Relaxed structures: Fd-3m ZnCr2O4(100) on C2/m Ga2O3(100)

1 cell of ZnCr2O4(100) on 2 of Ga2O3(100), with [01-1] along [001]; the film is strained by +3.8% and −1.1% in the plane and −1.6% along its normal. The learned potential PET-MAD placed the film on the substrate, for up to three pairs of terminations. DFT then relaxed up to 6 Å on each side of the interface, with the rest of the substrate held and the rest of the film rigid, and the same atoms of each slab alone.

The interface (18 Cr, 32 Ga, 84 O and 9 Zn atoms), relaxed in r2SCAN+rVV10:
143
Lattice="0 5.807 0 -6.0793 0 0 0 0 56" pbc="T T F"
O -4.562 1.219 6.795
O -1.522 1.219 6.795
O -4.56 4.522 6.813
O -1.52 4.522 6.813
Ga -3.042 5.777 7.072
Ga -0.002 5.777 7.072
Ga -4.56 2.866 7.672
Ga -1.52 2.866 7.672
O -3.04 2.854 8.734
O 0 2.854 8.734
O -3.04 5.8 8.962
O 0 5.8 8.962
Ga -4.559 5.769 9.977
Ga -1.52 5.769 9.977
Ga -3.042 2.958 10.683
Ga -0.002 2.958 10.683
O -4.561 4.153 10.818
O -1.522 4.153 10.818
O -4.561 1.573 10.887
O -1.521 1.573 10.887
O -3.04 2.749 12.706
O 0 2.749 12.706
O -3.04 0.141 12.794
O 0 0.141 12.794
Ga -4.559 1.353 12.874
Ga -1.52 1.353 12.874
Ga -3.04 4.341 13.682
Ga 0 4.341 13.682
O -4.559 4.299 14.721
O -1.52 4.299 14.721
O -4.559 1.485 14.805
O -1.52 1.485 14.805
Ga -3.04 1.442 15.843
Ga 0 1.442 15.843
Ga -4.559 4.431 16.651
Ga -1.52 4.431 16.651
O -3.04 5.643 16.731
O 0 5.643 16.731
O -3.04 3.035 16.819
O 0 3.035 16.819
O -4.559 4.206 18.648
O -1.52 4.206 18.648
O -4.559 1.599 18.736
O -1.52 1.599 18.736
Ga -3.04 2.811 18.816
Ga 0 2.811 18.816
Ga -4.559 5.799 19.623
Ga -1.52 5.799 19.623
O -3.04 2.943 20.746
O 0 2.943 20.746
O -3.04 5.756 20.662
O 0 5.756 20.662
Ga -4.559 2.9 21.785
Ga -1.52 2.9 21.785
Ga -3.04 0.081 22.592
Ga 0 0.081 22.592
O -4.559 1.293 22.672
O -1.52 1.293 22.672
O -4.559 4.492 22.761
O -1.52 4.492 22.761
O -3.039 5.676 24.588
O 0 5.676 24.587
O -6.079 3.067 24.666
O -3.039 3.059 24.661
Ga -4.556 4.267 24.741
Ga -1.522 4.267 24.741
Ga -6.079 1.462 25.556
Ga -3.038 1.461 25.563
O -4.563 1.465 26.594
O -1.514 1.465 26.595
O -4.554 4.407 26.662
O -1.523 4.407 26.662
Ga -6.078 4.319 27.658
Ga -3.038 4.448 27.705
Ga -4.499 1.572 28.535
Ga -1.576 1.57 28.538
O -3.038 0.245 28.578
O -6.077 2.753 28.619
O -6.078 0.098 28.671
O -3.037 2.874 28.686
O -4.633 1.24 30.516
O -1.44 1.245 30.519
Cr -6.074 0.203 30.578
Zn -3.036 0.965 31.473
O -0.014 5.194 32.43
Cr -1.484 3.825 32.636
Cr -4.599 3.856 32.627
O -3.03 5.156 32.613
O -3.051 2.594 32.675
O -6.075 2.663 32.69
Zn 0 0.988 33.598
O -4.4 3.906 34.542
O -1.676 3.917 34.541
Cr -3.041 2.434 34.616
Cr -3.039 5.359 34.59
O -4.408 0.979 34.694
O -1.672 0.992 34.693
Zn -6.076 3.883 35.591
O -3.028 2.306 36.587
O -3.049 5.467 36.587
Cr -4.558 0.983 36.665
Cr -1.519 0.983 36.665
O -6.068 2.306 36.743
O -0.009 5.468 36.742
Zn -3.038 3.887 37.735
O -4.702 0.993 38.631
O -1.374 0.974 38.631
Cr -6.078 2.435 38.718
Cr -6.078 5.338 38.718
O -4.702 3.897 38.805
O -1.374 3.877 38.805
Zn -3.038 0.983 39.701
O -0.009 2.564 40.693
O -6.068 5.209 40.693
O -3.048 2.564 40.848
Cr -4.558 3.887 40.77
Cr -1.518 3.887 40.77
O -3.028 5.209 40.848
Zn -6.078 0.983 41.84
O -4.414 3.877 42.736
O -1.663 3.897 42.736
Cr -3.038 2.435 42.823
Cr -3.038 5.339 42.823
O -4.414 0.974 42.91
O -1.663 0.993 42.91
Zn -6.076 3.875 43.773
O -3.037 2.298 44.813
O -3.042 5.476 44.81
Cr -4.549 0.999 44.886
Cr -1.515 0.969 44.869
O -0.011 2.287 44.91
O -6.056 5.476 44.891
Zn -3.125 3.893 45.963
O -1.283 0.942 46.831
Cr -6.026 5.287 46.818
O -4.744 0.989 46.902
Cr -0.036 2.455 46.858
O -4.829 3.836 47.002
O -1.362 3.925 47.094
Zn -2.982 0.957 48.09
Cr -2.448 3.816 48.84
O -3.286 5.263 49.13
O -2.094 2.187 49.21

The strained slab of Fd-3m ZnCr2O4(100) alone (18 Cr, 36 O and 9 Zn atoms), relaxed in r2SCAN+rVV10:
63
Lattice="0 5.807 0 -6.0793 0 0 0 0 32" pbc="T T F"
O -1.477 0.683 6.577
O -4.598 1.296 6.708
Cr -5.947 0.305 6.993
Zn -2.973 1.028 7.65
O -6.071 5.24 8.689
O -0.033 2.678 8.826
Cr -4.592 3.885 8.816
O -3.011 2.616 8.874
Cr -1.493 3.891 8.866
O -3.04 5.199 8.855
Zn -0.004 1.069 9.866
Cr -3.036 2.456 10.838
O -4.399 3.909 10.781
O -1.67 3.937 10.77
Cr -3.051 5.371 10.824
O -4.41 1.005 10.925
O -1.674 1.011 10.927
Zn -6.065 3.907 11.826
O -3.029 2.326 12.819
O -3.049 5.488 12.819
Cr -4.559 1.004 12.897
Cr -1.52 1.004 12.897
O -6.068 2.326 12.975
O -0.009 5.488 12.975
Zn -3.039 3.907 13.967
O -4.703 1.014 14.863
O -1.375 0.994 14.863
Cr 0 2.455 14.95
O -4.703 3.917 15.037
O -1.375 3.897 15.037
Cr -6.079 5.359 14.95
Zn -3.039 1.004 15.933
O -0.01 2.584 16.925
O -6.068 5.23 16.925
Cr -4.559 3.907 17.003
Cr -1.519 3.907 17.003
O -3.049 2.585 17.08
O -3.029 5.23 17.08
Zn 0 1.004 18.073
O -4.415 3.897 18.968
O -1.664 3.917 18.969
O -4.415 0.994 19.142
O -1.664 1.013 19.142
Cr -3.039 2.455 19.055
Cr -3.039 5.359 19.055
Zn -6.077 3.896 20.005
O -3.038 2.318 21.045
O -3.043 5.497 21.042
Cr -4.55 1.02 21.118
Cr -1.516 0.989 21.101
O -0.011 2.308 21.143
O -6.057 5.497 21.123
Zn -3.126 3.914 22.195
Cr -6.027 5.307 23.05
O -4.745 1.009 23.134
O -1.283 0.963 23.064
Cr -0.037 2.475 23.09
O -4.829 3.856 23.234
O -1.362 3.945 23.326
Zn -2.982 0.978 24.322
Cr -2.448 3.836 25.073
O -2.094 2.208 25.442
O -3.287 5.283 25.362

The interface (18 Cr, 32 Ga, 84 O and 9 Zn atoms), relaxed in r2SCAN+rVV10:
143
Lattice="0 5.807 0 -6.0793 0 0 0 0 56" pbc="T T F"
O -4.562 1.219 6.63
O -1.522 1.219 6.63
O -4.56 4.522 6.648
O -1.52 4.522 6.648
Ga -3.042 5.777 6.907
Ga -0.002 5.777 6.907
Ga -4.56 2.866 7.508
Ga -1.52 2.866 7.508
O -3.04 2.854 8.569
O 0 2.854 8.569
O -3.04 5.8 8.798
O 0 5.8 8.798
Ga -4.559 5.769 9.812
Ga -1.52 5.769 9.812
Ga -3.042 2.958 10.518
Ga -0.002 2.958 10.518
O -4.561 1.573 10.723
O -1.521 1.573 10.723
O -4.561 4.153 10.653
O -1.522 4.153 10.653
O -3.04 2.749 12.542
O 0 2.749 12.542
O -3.04 0.141 12.63
O 0 0.141 12.63
Ga -4.559 1.353 12.71
Ga -1.52 1.353 12.71
Ga -3.04 4.341 13.517
Ga 0 4.341 13.517
O -4.559 1.485 14.64
O -1.52 1.485 14.64
O -4.559 4.299 14.556
O -1.52 4.299 14.556
Ga -3.04 1.442 15.679
Ga 0 1.442 15.679
Ga -4.559 4.431 16.486
Ga -1.52 4.431 16.486
O -3.04 5.643 16.566
O 0 5.643 16.566
O -3.04 3.035 16.654
O 0 3.035 16.654
O -4.559 4.206 18.483
O -1.52 4.206 18.483
O -4.559 1.599 18.571
O -1.52 1.599 18.571
Ga -3.04 2.811 18.651
Ga 0 2.811 18.651
Ga -4.559 5.799 19.459
Ga -1.52 5.799 19.459
O -3.04 5.756 20.497
O 0 5.756 20.497
O -3.04 2.943 20.581
O 0 2.943 20.581
Ga -4.559 2.9 21.62
Ga -1.52 2.9 21.62
Ga -3.04 0.081 22.428
Ga 0 0.081 22.428
O -4.559 1.293 22.508
O -1.52 1.293 22.508
O -4.559 4.492 22.596
O -1.52 4.492 22.596
O -6.068 5.667 24.421
O -3.049 5.665 24.424
O -6.065 3.078 24.504
O -3.052 3.071 24.504
Ga -4.557 4.285 24.61
Ga -1.522 4.265 24.595
Ga -6.037 1.464 25.358
Ga -3.072 1.46 25.369
O -1.509 1.43 26.32
O -4.56 1.432 26.449
O -1.526 4.378 26.523
O -4.559 4.398 26.571
Ga -0.021 4.313 27.57
Ga -3.022 4.416 27.614
Ga -1.549 1.522 28.175
O -2.973 0.248 28.444
Ga -4.499 1.519 28.441
O -0.026 2.681 28.44
O -3.004 2.789 28.501
O -0.081 0.112 28.559
O -4.665 1.155 30.357
Cr -0.038 0.007 30.534
O -1.276 4.577 30.646
Zn -3.435 1.413 31.717
Cr -1.371 4.299 32.529
O -5.936 5.643 32.516
O -5.933 3.06 32.612
O -2.967 2.997 32.657
Cr -4.502 4.297 32.713
O -2.951 5.616 32.678
Zn -5.977 1.456 33.656
O -4.281 4.293 34.603
O -1.56 4.296 34.565
Cr -2.907 5.743 34.648
O -4.28 1.384 34.727
O -1.549 1.394 34.731
Cr -2.905 2.84 34.654
Zn -5.997 4.286 35.632
O -2.919 0.062 36.627
O -2.899 2.707 36.627
Cr -4.429 1.385 36.705
Cr -1.39 1.385 36.705
O -5.959 0.062 36.782
O -5.939 2.707 36.782
Zn -2.909 4.288 37.774
O -4.574 1.395 38.67
O -1.245 1.375 38.67
Cr -5.949 2.837 38.757
O -4.574 4.298 38.844
O -1.245 4.279 38.844
Cr -5.949 5.74 38.757
Zn -2.909 1.385 39.74
O -5.959 2.965 40.732
O -5.939 5.611 40.732
Cr -4.429 4.288 40.81
Cr -1.389 4.288 40.81
O -2.919 2.966 40.887
O -2.899 5.611 40.888
Zn -5.949 1.385 41.88
O -4.285 4.279 42.776
O -1.534 4.298 42.776
O -4.285 1.375 42.95
O -1.534 1.395 42.95
Cr -2.909 2.837 42.863
Cr -2.909 5.74 42.863
Zn -5.948 4.368 43.841
O -2.912 0.078 44.843
O -2.929 2.686 44.845
Cr -4.434 1.354 44.912
Cr -1.374 1.365 44.913
O -5.921 2.701 44.874
O -5.938 0.103 45.047
Zn -3.038 4.302 45.974
Cr -5.928 2.981 46.741
O -1.192 1.508 46.866
O -4.579 1.484 46.977
O -4.681 4.34 47.049
O -1.289 4.267 46.968
Cr -5.935 0.003 47.206
Zn -2.885 1.927 47.852
Cr -1.533 4.347 48.906
O -0.437 5.699 49.015
O -2.518 2.996 49.33

The strained slab of Fd-3m ZnCr2O4(100) alone (18 Cr, 36 O and 9 Zn atoms), relaxed in r2SCAN+rVV10:
63
Lattice="0 5.807 0 -6.0793 0 0 0 0 33.6" pbc="T T F"
O -4.554 0.842 7.39
O -1.123 4.73 7.686
Cr -0.089 0.331 7.844
Zn -3.389 1.387 8.708
Cr -1.343 4.306 9.545
O -5.904 3.05 9.606
O -2.946 2.989 9.653
Cr -4.471 4.306 9.725
O -2.911 5.604 9.741
O -5.927 5.666 9.68
Zn -5.942 1.523 10.764
O -4.263 4.282 11.62
O -1.533 4.277 11.595
Cr -2.881 2.839 11.684
Cr -2.875 5.733 11.686
O -4.245 1.385 11.774
O -1.531 1.397 11.778
Zn -5.971 4.291 12.667
O -2.893 0.063 13.668
Cr -4.402 1.386 13.745
Cr -1.363 1.386 13.745
O -2.872 2.708 13.668
O -5.932 0.063 13.823
O -5.912 2.708 13.823
Zn -2.883 4.289 14.815
O -4.547 1.396 15.711
O -1.218 1.376 15.711
Cr -5.922 2.837 15.798
Cr -5.922 5.741 15.798
O -4.547 4.299 15.885
O -1.218 4.279 15.885
Zn -2.882 1.386 16.781
O -5.932 2.966 17.773
O -5.912 5.612 17.773
O -2.892 2.967 17.928
Cr -4.402 4.289 17.851
Cr -1.363 4.289 17.851
O -2.872 5.612 17.928
Zn -5.922 1.386 18.921
O -4.258 4.279 19.816
O -1.507 4.299 19.817
Cr -2.882 2.837 19.904
Cr -2.883 5.741 19.903
O -4.258 1.376 19.99
O -1.507 1.395 19.99
Zn -5.921 4.369 20.881
O -2.885 0.079 21.884
O -5.894 2.702 21.915
O -2.902 2.687 21.886
Cr -4.407 1.355 21.953
Cr -1.348 1.366 21.953
O -5.911 0.104 22.088
Zn -3.011 4.303 23.015
Cr -5.901 2.982 23.782
O -1.165 1.509 23.907
O -4.552 1.484 24.018
O -1.262 4.268 24.009
O -4.654 4.341 24.09
Cr -5.908 0.004 24.247
Zn -2.859 1.928 24.892
Cr -1.507 4.348 25.947
O -0.41 5.7 26.056
O -2.491 2.997 26.371
